Relaxed structures: Fm-3m TaN(100) on I4/mcm Ta2Si(101)

8 cells of TaN(100) on 3 of Ta2Si(101), with [01-1] along [010]; the film is strained by −0.9% and −3.9% in the plane and +1.4% along its normal. The learned potential PET-MAD placed the film on the substrate, for up to three pairs of terminations. DFT then relaxed up to 6 Å on each side of the interface, with the rest of the substrate held and the rest of the film rigid, and the same atoms of each slab alone.

The interface (48 N, 18 Si and 84 Ta atoms), relaxed in r2SCAN+rVV10:
150
Lattice="-3.7641 4.8667 0 -7.5562 -9.7333 0 0 0 38.4" pbc="T T F"
Ta -8.345 -5.163 7.338
Si -10.799 -4.429 7.258
Si -5.771 -4.429 7.258
Ta -7.081 -0.296 7.338
Ta -2.052 -0.296 7.338
Si -4.507 0.438 7.258
Ta -5.663 -7.062 7.897
Ta -4.399 -2.195 7.897
Ta -3.135 2.671 7.897
Ta -8.245 -7.634 9.04
Ta -6.981 -2.767 9.04
Ta -5.717 2.1 9.04
Si -6.89 -5.366 9.418
Si -5.626 -0.499 9.418
Si -0.598 -0.499 9.418
Ta -9.433 -4.687 9.729
Ta -4.405 -4.687 9.729
Ta -3.141 0.18 9.729
Ta -5.665 -7.056 10.975
Ta -4.401 -2.189 10.975
Ta -3.137 2.678 10.975
Si -8.172 -6.34 11.328
Si -6.908 -1.473 11.328
Si -1.88 -1.473 11.328
Ta -8.117 -8.95 11.698
Ta -6.853 -4.083 11.698
Ta -5.589 0.783 11.698
Ta -9.43 -4.7 12.951
Ta -4.397 -4.701 12.97
Ta -3.13 0.156 12.975
Si -9.421 -7.315 13.285
Si -8.161 -2.433 13.285
Si -3.117 -2.435 13.303
Ta -6.909 -6.619 13.618
Ta -5.629 -1.758 13.611
Ta -4.37 3.122 13.619
Ta -6.929 -4.071 14.898
Ta -5.629 0.778 14.894
Ta -0.643 0.772 14.922
Si -9.449 -3.393 15.24
Si -4.396 -3.416 15.243
Si -3.155 1.491 15.264
Ta -9.388 -5.998 15.538
Ta -8.136 -1.173 15.582
Ta -3 -1.172 15.643
Ta -5.649 -1.783 16.817
Ta -7.04 -6.692 16.929
Ta -4.362 3.067 17.127
Si -5.69 -4.477 17.168
Si -10.567 -4.443 17.205
Si -4.375 0.441 17.175
Ta -3.145 -3.878 17.457
Ta -8.062 -3.394 17.515
Ta -1.818 1.276 17.472
N -8.022 -7.229 18.78
Ta -3.009 -1.32 18.845
Ta -5.371 -3.14 19.317
N -4.679 3.208 19.445
N -9.691 -4.764 19.619
N -3.24 -3.441 19.626
N -2.65 0.619 19.578
Ta -2.484 2.868 19.632
Ta -7.63 -5.308 19.709
N -7.541 -3.082 19.698
Ta -4.81 1.048 19.696
Ta -5.964 -7.482 19.777
N -4.848 -1.146 19.822
Ta -7.09 -0.913 19.812
Ta -0.491 0.41 19.766
N -5.479 -5.281 19.915
Ta -3.027 -3.487 21.728
Ta -2.623 0.821 21.738
Ta -9.775 -4.865 21.815
Ta -7.34 -2.839 21.818
Ta -4.466 3.088 21.759
Ta -7.909 -7.195 21.857
Ta -5.463 -5.454 21.938
Ta -5.116 -1.135 21.868
N -7.599 -5.023 22.069
N -5.214 -3.265 22.123
N -9.5 -2.715 22.09
N -2.886 -1.405 22.121
N -4.735 0.966 22.141
N -7.16 -0.697 22.171
N -0.562 0.374 22.152
N -2.407 2.822 22.397
N -7.829 -7.197 24.122
N -9.744 -4.777 24.097
N -3.124 -3.546 24.068
N -7.362 -2.925 24.06
N -5.005 -1.104 24.129
N -2.653 0.695 24.1
N -4.537 3.123 24.052
N -5.516 -5.372 24.177
Ta -7.639 -5.047 24.438
Ta -5.241 -3.225 24.409
Ta -9.477 -2.662 24.441
Ta -2.872 -1.429 24.405
Ta -0.539 0.377 24.418
Ta -4.768 1.014 24.437
Ta -7.145 -0.789 24.456
Ta -2.423 2.821 24.464
Ta -7.842 -7.2 26.423
Ta -5.483 -5.375 26.423
Ta -9.724 -4.767 26.423
Ta -3.123 -3.55 26.423
Ta -7.365 -2.942 26.423
Ta -5.005 -1.117 26.423
Ta -2.646 0.708 26.423
Ta -4.528 3.142 26.423
N -7.606 -5.07 26.711
N -5.246 -3.245 26.711
N -9.488 -2.637 26.711
N -2.887 -1.42 26.711
N -7.128 -0.812 26.711
N -0.527 0.405 26.711
N -4.769 1.013 26.711
N -2.409 2.838 26.711
N -7.829 -7.201 28.689
N -5.47 -5.376 28.689
N -9.711 -4.768 28.689
N -3.11 -3.551 28.689
N -7.352 -2.942 28.689
N -4.992 -1.118 28.689
N -2.633 0.708 28.689
N -4.515 3.141 28.689
Ta -7.589 -5.072 28.963
Ta -5.229 -3.247 28.963
Ta -9.471 -2.639 28.963
Ta -2.87 -1.422 28.963
Ta -7.111 -0.814 28.963
Ta -0.51 0.403 28.963
Ta -4.752 1.011 28.963
Ta -2.392 2.836 28.963
Ta -7.83 -7.207 30.903
Ta -5.47 -5.382 30.903
Ta -9.712 -4.773 30.903
Ta -3.11 -3.557 30.903
Ta -7.352 -2.948 30.903
Ta -4.992 -1.123 30.903
Ta -2.633 0.702 30.903
Ta -4.515 3.135 30.903
N -7.591 -5.077 31.281
N -5.231 -3.252 31.281
N -9.473 -2.643 31.281
N -2.872 -1.426 31.281
N -7.113 -0.818 31.281
N -0.512 0.399 31.281
N -4.754 1.007 31.281
N -2.394 2.832 31.281

The strained slab of Fm-3m TaN(100) alone (48 N and 48 Ta atoms), relaxed in r2SCAN+rVV10:
96
Lattice="-3.7641 4.8667 0 -7.5562 -9.7333 0 0 0 25.6" pbc="T T F"
N -7.832 -7.18 6.873
N -5.472 -5.358 6.88
N -9.714 -4.748 6.872
N -3.116 -3.528 6.881
N -7.354 -2.924 6.874
N -4.997 -1.095 6.881
N -2.638 0.732 6.877
N -4.521 3.165 6.873
Ta -7.593 -5.054 7.308
Ta -5.237 -3.227 7.312
Ta -9.475 -2.623 7.307
Ta -2.875 -1.396 7.31
Ta -7.115 -0.795 7.312
Ta -0.516 0.427 7.307
Ta -4.761 1.039 7.311
Ta -2.399 2.86 7.306
Ta -7.834 -7.179 9.228
Ta -5.478 -5.349 9.23
Ta -9.717 -4.742 9.228
Ta -3.111 -3.53 9.231
Ta -7.355 -2.919 9.23
Ta -4.999 -1.096 9.231
Ta -2.634 0.728 9.23
Ta -4.52 3.16 9.229
N -7.597 -5.048 9.523
N -5.234 -3.223 9.527
N -9.476 -2.613 9.521
N -2.876 -1.401 9.524
N -7.12 -0.79 9.526
N -0.516 0.424 9.523
N -4.755 1.032 9.527
N -2.398 2.859 9.519
N -7.833 -7.18 11.471
N -5.476 -5.352 11.471
N -9.715 -4.743 11.467
N -3.112 -3.528 11.475
N -7.355 -2.921 11.472
N -4.996 -1.096 11.474
N -2.633 0.732 11.472
N -4.518 3.161 11.469
Ta -7.598 -5.05 11.841
Ta -5.233 -3.224 11.841
Ta -9.476 -2.613 11.84
Ta -2.873 -1.399 11.84
Ta -7.119 -0.791 11.841
Ta -0.513 0.421 11.84
Ta -4.754 1.031 11.841
Ta -2.397 2.863 11.84
Ta -7.84 -7.177 13.797
Ta -5.48 -5.352 13.797
Ta -9.722 -4.744 13.797
Ta -3.121 -3.527 13.797
Ta -7.362 -2.919 13.797
Ta -5.003 -1.094 13.797
Ta -2.643 0.731 13.797
Ta -4.525 3.165 13.797
N -7.603 -5.047 14.085
N -5.243 -3.222 14.085
N -9.485 -2.614 14.085
N -2.884 -1.397 14.085
N -7.126 -0.789 14.085
N -0.524 0.428 14.085
N -4.766 1.036 14.085
N -2.406 2.861 14.085
N -7.827 -7.178 16.064
N -5.467 -5.353 16.064
N -9.709 -4.744 16.064
N -3.108 -3.528 16.064
N -7.349 -2.919 16.064
N -4.99 -1.094 16.064
N -2.63 0.731 16.064
N -4.512 3.164 16.064
Ta -7.586 -5.049 16.338
Ta -5.227 -3.224 16.338
Ta -9.468 -2.616 16.338
Ta -2.867 -1.399 16.338
Ta -7.109 -0.791 16.338
Ta -0.508 0.426 16.338
Ta -4.749 1.034 16.338
Ta -2.39 2.859 16.338
Ta -7.827 -7.183 18.277
Ta -5.467 -5.358 18.277
Ta -9.709 -4.75 18.277
Ta -3.108 -3.533 18.277
Ta -7.349 -2.925 18.277
Ta -4.99 -1.1 18.277
Ta -2.63 0.725 18.277
Ta -4.512 3.158 18.277
N -7.588 -5.053 18.656
N -5.229 -3.228 18.656
N -9.47 -2.62 18.656
N -2.869 -1.403 18.656
N -7.111 -0.795 18.656
N -0.509 0.422 18.656
N -4.751 1.03 18.656
N -2.391 2.855 18.656
